Relaxed structures from a DFT study of an N dangling bond (backed by two Si) near the interface of Si3N4 on the polar faces of Al0.25Ga0.75N

They can include metastable forms and reference structures, such as a clean host or a free molecule. Learned potentials proposed many of the starting structures, and made any amorphous part.

A reaction's end (Al20Ga55H20N146Si50, net moment 1 μB), relaxed in HSE06:
291
Lattice="11.4786 0 0 -0.4415 11.4701 0 -0.3003 -0.2072 23.7841" pbc="T T T"
H 7.279 10.322 0.019
N 10.197 1.205 0.476
N 0.029 6.645 0.517
N 9.168 4.41 0.683
N 6.99 1.983 0.802
N 3.832 2.718 0.832
N 0.747 3.525 0.845
N 6.085 5.029 0.762
N 2.119 8.906 0.843
N 10.561 9.688 0.826
N 4.304 11.078 0.769
N 8.3 7.376 0.919
N 5.24 8.044 0.914
N 1.634 0.42 0.961
N 3.095 5.81 0.96
N 7.467 10.423 1.005
Ga 8.742 2.498 1.247
Ga 10.136 7.866 1.329
Al 9.248 10.972 1.315
Ga 6.535 0.277 1.424
Ga 3.362 0.896 1.435
Al 0.402 1.681 1.361
Ga 5.686 3.194 1.398
Ga 10.948 4.88 1.39
Ga 7.828 5.577 1.442
Ga 1.779 7.054 1.364
Al 0.834 10.194 1.425
Ga 2.577 4.097 1.457
Al 4.759 6.271 1.452
Ga 6.983 8.635 1.545
Ga 3.897 9.332 1.495
N 9.224 10.939 3.234
N 0.355 1.758 3.276
N 8.79 2.517 3.255
N 10.96 4.852 3.304
N 10.098 7.844 3.291
N 0.858 10.079 3.331
N 6.524 0.207 3.371
N 3.492 0.957 3.382
N 5.659 3.324 3.356
N 2.573 4.057 3.404
N 7.822 5.55 3.365
N 4.823 6.331 3.373
N 1.728 7.116 3.364
N 3.894 9.323 3.42
N 6.945 8.616 3.452
Ga 1.685 0.449 3.916
Ga 10.095 1.243 3.942
Ga 6.995 2.015 3.928
Ga 9.2 4.29 3.949
Al 3.037 5.832 3.916
Ga 10.543 9.65 3.93
Ga 3.901 2.757 3.988
Ga 0.8 3.524 3.962
Al 6.085 5.058 3.974
Ga -0.037 6.612 3.99
Ga 8.328 7.344 3.977
Al 5.212 8.081 4.014
Al 2.135 8.855 3.996
Ga 7.451 10.437 3.969
Ga 4.342 11.145 4.035
N 2.996 5.845 5.845
N 1.692 0.462 5.89
N 10.095 1.228 5.894
N 6.986 1.959 5.9
N 3.893 2.751 5.929
N 0.772 3.546 5.918
N 9.25 4.301 5.899
N 6.104 5.044 5.859
N -0.034 6.56 5.94
N 8.333 7.361 5.912
N 5.19 8.13 5.893
N 2.162 8.852 5.897
N 10.533 9.652 5.881
N 7.42 10.456 5.921
N 4.366 11.13 5.985
Al 6.546 0.214 6.531
Ga 8.76 2.499 6.511
Ga 5.666 3.259 6.532
Ga 2.567 4.053 6.519
Al 10.98 4.803 6.521
Ga 7.871 5.559 6.497
Ga 4.771 6.321 6.514
Al 1.72 7.094 6.489
Ga 10.11 7.874 6.532
Ga 6.973 8.645 6.504
Al 3.892 9.365 6.523
Ga 0.829 10.147 6.545
Ga 9.209 10.917 6.543
Ga 3.451 0.965 6.562
Ga 0.383 1.739 6.554
N 6.536 0.215 8.435
N 10.99 4.79 8.418
N 7.825 5.553 8.432
N 1.725 7.095 8.38
N 6.944 8.626 8.448
N 3.921 9.328 8.413
N 3.422 1 8.524
N 0.415 1.7 8.525
N 8.756 2.502 8.453
N 5.63 3.284 8.489
N 2.61 4.008 8.48
N 4.825 6.315 8.474
N 10.103 7.91 8.474
N 0.844 10.19 8.518
N 9.209 10.913 8.494
Ga 9.197 4.31 9.027
Ga -0.04 6.603 9.024
Ga 8.311 7.359 9.016
Al 5.222 8.089 9.029
Ga 10.086 1.235 9.106
Ga 6.979 1.998 9.09
Al 3.896 2.757 9.1
Ga 0.842 3.515 9.128
Al 6.105 5.032 9.05
Ga 3.02 5.814 9.089
Ga 2.152 8.856 9.108
Ga 7.425 10.407 9.085
Ga 4.309 11.133 9.063
Al 1.716 0.453 9.164
Ga 10.558 9.693 9.189
N 6.126 4.999 10.945
N -0.02 6.641 10.948
N 8.34 7.379 10.924
N 5.211 8.083 10.917
N 10.066 1.294 11.049
N 3.901 2.763 11
N 9.193 4.312 10.951
N 2.963 5.841 11.036
N 7.428 10.409 11.048
N 4.264 11.045 11.003
N 1.685 0.45 11.087
N 7.036 1.979 11.061
N 0.818 3.495 11.125
N 2.176 8.805 11.076
N 10.556 9.753 11.208
Ga 10.967 4.864 11.522
Ga 6.463 0.166 11.592
Al 0.352 1.706 11.642
Al 8.785 2.577 11.573
Ga 5.667 3.227 11.627
Ga 7.859 5.619 11.582
Ga 4.781 6.27 11.558
Ga 10.095 7.898 11.602
Ga 6.982 8.593 11.567
Al 3.925 9.263 11.6
Ga 3.473 0.965 11.702
Al 1.667 7.071 11.675
Ga 2.603 4.056 11.778
Ga 9.13 11.026 11.752
Ga 0.941 10.116 11.864
H 0.234 1.502 13.22
H 3.707 1.119 13.285
N 6.093 0.022 13.426
N 8.943 2.942 13.379
N 10.794 5.197 13.449
N 8.076 5.766 13.496
N 5.008 6.102 13.456
N 1.386 7.155 13.547
N 9.985 7.812 13.495
N 6.978 8.274 13.456
N 4.054 8.686 13.553
N 5.571 3.137 13.732
N 2.951 4.273 13.654
N 9.019 0.002 13.805
N 1.568 9.832 13.813
H 6.541 3.39 13.946
H -0.02 4.533 13.871
Si 9.151 4.562 13.924
H 4.26 9.619 13.944
Si 8.393 7.407 14.013
Si 5.486 7.612 14.043
Si -0.222 6.838 14.11
Si 4.549 4.65 14.214
H 0.45 2.644 14.297
Si 2.378 8.347 14.312
H 9.315 10.98 14.358
Si 5.608 1.352 14.456
Si 6.954 11.193 14.487
Si 8.841 1.723 14.563
N 0.553 3.386 14.999
N 7.263 1.389 15.148
Si 2.174 3.901 15.118
Si 0.893 10.603 15.111
N 1.522 0.805 15.381
N 10.67 10.645 15.54
N 9.202 4.31 15.591
N 3.367 2.745 15.709
N 8.466 7.849 15.725
N 4.66 0.479 15.773
N 10.099 1.833 15.762
N 5.689 7.658 15.755
N 6.591 10.184 15.789
N 4.697 4.839 15.947
N -0.397 6.78 15.86
Si 10.616 3.452 16.015
N 2.807 8.053 16.003
Si -0.1 0.804 16.139
Si 3.019 1.185 16.147
H 9.04 5.102 16.196
N 1.943 5.25 16.24
Si 7.036 8.594 16.291
Si 4.371 7.937 16.745
N 1.283 10.026 16.745
Si 4.527 3.351 16.845
Si 9.811 7.58 16.762
Si 5.274 10.874 16.778
H 6.41 2.067 16.929
Si 0.483 5.735 16.985
Si 3.432 5.403 17.05
Si -0.365 10.198 17.16
Si 2.513 9.175 17.44
N 4.245 9.584 17.373
N 11.061 4.204 17.458
N 5.683 2.367 17.583
H 6.823 6.073 17.712
N 2.579 1.37 17.79
N 10.312 8.907 17.811
N -0.147 0.315 17.861
N 4.046 6.71 17.949
N 6.846 0.131 18.035
N 9.421 6.441 17.972
N 7.085 8.782 18.005
N 3.49 4.02 18.063
H 2.026 0.633 18.2
N 0.611 6.717 18.411
H 8.758 2.118 18.477
Si 7.947 5.999 18.66
Si 7.375 10.372 18.733
Si 2.673 2.743 18.802
Si 10.056 3.874 18.897
Si 5.897 1.288 19.012
N 9.641 2.195 18.972
N 8.353 4.429 19.197
Si 10.603 6.482 19.247
N 2.103 8.856 19.167
Si 10.369 0.679 19.282
N 8.986 10.662 19.364
Si 10.142 9.297 19.514
Si 6.516 8.142 19.567
Si 4.281 6.294 19.671
Si 1.589 7.276 19.731
N 4.98 -0.066 19.812
N 1.322 3.053 19.848
N 10.923 4.941 19.934
N 3.836 2.292 19.961
N 5.432 4.916 20.029
N 2.574 5.902 20.148
N 7.544 6.9 20.097
N 4.912 7.931 20.116
N 6.4 2.486 20.229
N 9.993 7.753 20.235
N 6.645 9.766 20.172
Si 7.108 4.05 20.294
N 2.142 0.324 20.37
N -0.02 9.922 20.429
Si 1.709 10.057 20.433
Si 1.121 4.69 20.491
Si 4.897 3.375 20.609
Si 3.774 0.736 20.652
Si 4.788 9.745 20.652
Si 1.134 1.611 20.91
H -0.375 10.733 20.944
N 10.99 0.953 21
N 0.6 7.237 21.234
Si 8.71 7.381 21.339
N 3.143 9.88 21.52
Si 7.268 10.1 21.768
N 8.377 0.282 22.021
N 7.34 4.319 22.034
N 0.765 4.837 22.206
N 9.519 6.018 22.217
N 8.214 8.754 22.174
H 7.57 0.833 22.332
N 4.07 0.943 22.33
N 4.5 3.648 22.263
N 5.535 10.151 22.255
Si 9.813 1.259 22.379
N 1.666 2.301 22.405
N 10.104 3.037 22.392
H 5.462 6.141 22.392
Si -0.212 6.239 22.467
Si 8.945 4.394 22.696
Si 5.757 4.751 22.791
Si 4.052 10.828 22.802
Si 3.42 2.413 22.896
Si 0.366 3.35 22.907
H 1.885 8.707 23.607
H 10.229 9.46 23.587
H 7.943 7.328 23.694
H 4.97 7.89 23.679
